Relaxed crystal structures

SnO2 (Pbcn), relaxed in r2SCANh:
{"group": "Pbcn", "cell": {"a": 4.716, "b": 5.723, "c": 5.219}, "sites": [["Sn", "4c", 0, 0.1651, 0.25], ["O", "8d", 0.2293, 0.1081, 0.5792]]}

CrSn7O16 (C2), relaxed in r2SCANh:
{"group": "C2", "cell": {"a": 9.318, "b": 11.345, "c": 6.925, "beta": 131.48}, "sites": [["Cr", "2a", 0, 0, 0], ["Sn", "2a", 0, 0.5003, 0], ["Sn", "2b", 0, 0.0848, 0.5], ["Sn", "2b", 0, 0.5849, 0.5], ["Sn", "4c", 0.2444, 0.8394, 0.4881], ["Sn", "4c", 0.2493, 0.2518, 0.0035], ["O", "4c", 0.0258, 0.3642, 0.8216], ["O", "4c", 0.0322, 0.8692, 0.8426], ["O", "4c", 0.0475, 0.6168, 0.8286], ["O", "4c", 0.0521, 0.1051, 0.8456], ["O", "4c", 0.1964, 0.7256, 0.6634], ["O", "4c", 0.1977, 0.221, 0.6714], ["O", "4c", 0.22, 0.972, 0.674], ["O", "4c", 0.2307, 0.477, 0.6839]]}

Sn7MoO16 (C2), relaxed in r2SCANh:
{"group": "C2", "cell": {"a": 9.398, "b": 11.409, "c": 7.012, "beta": 131.66}, "sites": [["Sn", "2a", 0, 0, 0], ["Sn", "2a", 0, 0.4998, 0], ["Sn", "2b", 0, 0.4139, 0.5], ["Sn", "4c", 0.2495, 0.2513, 0.0006], ["Sn", "4c", 0.249, 0.6641, 0.4987], ["Mo", "2b", 0, 0.9129, 0.5], ["O", "4c", 0.0285, 0.7788, 0.3342], ["O", "4c", 0.0295, 0.2768, 0.3295], ["O", "4c", 0.049, 0.5287, 0.3295], ["O", "4c", 0.0535, 0.0233, 0.3357], ["O", "4c", 0.1992, 0.1361, 0.17], ["O", "4c", 0.1986, 0.6377, 0.1688], ["O", "4c", 0.2201, 0.3876, 0.1688], ["O", "4c", 0.2203, 0.8862, 0.1727]]}

Sn7MoO16 (C2), relaxed in PBEsol:
{"group": "C2", "cell": {"a": 9.463, "b": 11.49, "c": 7.049, "beta": 131.65}, "sites": [["Sn", "2a", 0, 0, 0], ["Sn", "2a", 0, 0.5003, 0], ["Sn", "2b", 0, 0.4157, 0.5], ["Sn", "4c", 0.2484, 0.6664, 0.4975], ["Sn", "4c", 0.2499, 0.7516, 0.9982], ["Mo", "2b", 0, 0.9148, 0.5], ["O", "4c", 0.0284, 0.7822, 0.3351], ["O", "4c", 0.0291, 0.2793, 0.3262], ["O", "4c", 0.0471, 0.5314, 0.3277], ["O", "4c", 0.0546, 0.0223, 0.3407], ["O", "4c", 0.1995, 0.1358, 0.1712], ["O", "4c", 0.1997, 0.6378, 0.1694], ["O", "4c", 0.2205, 0.8861, 0.1731], ["O", "4c", 0.2263, 0.389, 0.1789]]}

Sn7SiO16 (C2), relaxed in r2SCANh:
{"group": "C2", "cell": {"a": 9.262, "b": 11.274, "c": 6.864, "beta": 131.62}, "sites": [["Sn", "2a", 0, 0, 0], ["Sn", "2a", 0, 0.4993, 0], ["Sn", "2b", 0, 0.4172, 0.5], ["Sn", "4c", 0.2378, 0.756, 0.9781], ["Sn", "4c", 0.2444, 0.168, 0.5025], ["Si", "2b", 0, 0.916, 0.5], ["O", "4c", 0.0225, 0.2833, 0.3124], ["O", "4c", 0.038, 0.7904, 0.3537], ["O", "4c", 0.0452, 0.5348, 0.326], ["O", "4c", 0.0479, 0.0194, 0.3505], ["O", "4c", 0.1942, 0.6428, 0.1592], ["O", "4c", 0.1977, 0.1367, 0.1733], ["O", "4c", 0.2198, 0.8873, 0.1739], ["O", "4c", 0.2461, 0.3965, 0.2028]]}

Sn7TaO16 (C2), relaxed in r2SCANh:
{"group": "C2", "cell": {"a": 9.521, "b": 11.504, "c": 7.063, "beta": 132.19}, "sites": [["Sn", "2a", 0, 0, 0], ["Sn", "2a", 0, 0.4988, 0], ["Sn", "2b", 0, 0.9153, 0.5], ["Sn", "4c", 0.247, 0.1675, 0.4981], ["Sn", "4c", 0.2497, 0.7485, 0.9994], ["Ta", "2b", 0, 0.4181, 0.5], ["O", "4c", 0.0268, 0.2802, 0.3325], ["O", "4c", 0.0289, 0.7783, 0.3266], ["O", "4c", 0.0511, 0.0292, 0.3306], ["O", "4c", 0.0515, 0.5227, 0.3389], ["O", "4c", 0.1968, 0.6354, 0.1685], ["O", "4c", 0.2005, 0.1368, 0.172], ["O", "4c", 0.22, 0.3865, 0.1677], ["O", "4c", 0.232, 0.8867, 0.1873]]}

Sn7RuO16 (C2), relaxed in r2SCANh:
{"group": "C2", "cell": {"a": 9.354, "b": 11.399, "c": 6.986, "beta": 131.63}, "sites": [["Sn", "2a", 0, 0, 0], ["Sn", "2a", 0, 0.4979, 0], ["Sn", "2b", 0, 0.9137, 0.5], ["Sn", "4c", 0.2466, 0.6622, 0.4996], ["Sn", "4c", 0.249, 0.2504, 0.9959], ["Ru", "2b", 0, 0.407, 0.5], ["O", "4c", 0.0283, 0.7776, 0.3257], ["O", "4c", 0.0315, 0.2793, 0.3355], ["O", "4c", 0.0487, 0.0289, 0.329], ["O", "4c", 0.0487, 0.5222, 0.3333], ["O", "4c", 0.1978, 0.1379, 0.167], ["O", "4c", 0.1992, 0.6349, 0.1716], ["O", "4c", 0.2211, 0.385, 0.1726], ["O", "4c", 0.2252, 0.8884, 0.1753]]}

Sn7WO16 (C2), relaxed in r2SCANh:
{"group": "C2", "cell": {"a": 9.405, "b": 11.426, "c": 7.025, "beta": 131.66}, "sites": [["Sn", "2a", 0, 0, 0], ["Sn", "2a", 0, 0.5005, 0], ["Sn", "2b", 0, 0.4142, 0.5], ["Sn", "4c", 0.2487, 0.2512, 0.9995], ["Sn", "4c", 0.2489, 0.6642, 0.4986], ["W", "2b", 0, 0.9127, 0.5], ["O", "4c", 0.028, 0.7794, 0.3342], ["O", "4c", 0.03, 0.2771, 0.3297], ["O", "4c", 0.049, 0.529, 0.3293], ["O", "4c", 0.0535, 0.0227, 0.3362], ["O", "4c", 0.1989, 0.1364, 0.1701], ["O", "4c", 0.1986, 0.638, 0.1693], ["O", "4c", 0.2207, 0.8865, 0.1724], ["O", "4c", 0.2215, 0.3883, 0.1706]]}

Sn7VO16 (C2), relaxed in r2SCANh:
{"group": "C2", "cell": {"a": 9.357, "b": 11.356, "c": 6.951, "beta": 131.78}, "sites": [["Sn", "2a", 0, 0, 0], ["Sn", "2a", 0, 0.4995, 0], ["Sn", "2b", 0, 0.915, 0.5], ["Sn", "4c", 0.2442, 0.2532, 0.9884], ["Sn", "4c", 0.25, 0.1669, 0.4968], ["V", "2b", 0, 0.4175, 0.5], ["O", "4c", 0.026, 0.779, 0.3219], ["O", "4c", 0.0323, 0.283, 0.3406], ["O", "4c", 0.0481, 0.031, 0.3289], ["O", "4c", 0.0522, 0.5199, 0.3423], ["O", "4c", 0.1978, 0.1397, 0.1655], ["O", "4c", 0.1979, 0.636, 0.1713], ["O", "4c", 0.2202, 0.3867, 0.1722], ["O", "4c", 0.2312, 0.8923, 0.1837]]}

Sn7GeO16 (C2), relaxed in r2SCANh:
{"group": "C2", "cell": {"a": 9.327, "b": 11.342, "c": 6.923, "beta": 131.77}, "sites": [["Sn", "2a", 0, 0, 0], ["Sn", "2a", 0, 0.4994, 0], ["Sn", "2b", 0, 0.9162, 0.5], ["Sn", "4c", 0.2425, 0.2537, 0.9862], ["Sn", "4c", 0.2463, 0.6668, 0.5015], ["Ge", "2b", 0, 0.4151, 0.5], ["O", "4c", 0.0248, 0.7811, 0.3188], ["O", "4c", 0.0347, 0.2855, 0.3442], ["O", "4c", 0.047, 0.0324, 0.3273], ["O", "4c", 0.0484, 0.5227, 0.342], ["O", "4c", 0.1962, 0.1406, 0.1633], ["O", "4c", 0.1981, 0.6363, 0.1721], ["O", "4c", 0.2203, 0.3869, 0.1727], ["O", "4c", 0.2356, 0.8923, 0.1906]]}

TiSn7O16 (C2), relaxed in r2SCANh:
{"group": "C2", "cell": {"a": 9.392, "b": 11.397, "c": 6.975, "beta": 132.13}, "sites": [["Ti", "2a", 0, 0, 0], ["Sn", "2a", 0, 0.4947, 0], ["Sn", "2b", 0, 0.08, 0.5], ["Sn", "2b", 0, 0.5785, 0.5], ["Sn", "4c", 0.2441, 0.8314, 0.491], ["Sn", "4c", 0.2494, 0.7469, 0.9976], ["O", "4c", 0.0263, 0.3589, 0.823], ["O", "4c", 0.0321, 0.8616, 0.8374], ["O", "4c", 0.0482, 0.6094, 0.8281], ["O", "4c", 0.0518, 0.1036, 0.8394], ["O", "4c", 0.1984, 0.7177, 0.6673], ["O", "4c", 0.1991, 0.2161, 0.6712], ["O", "4c", 0.2197, 0.9667, 0.6708], ["O", "4c", 0.2314, 0.4695, 0.6845]]}
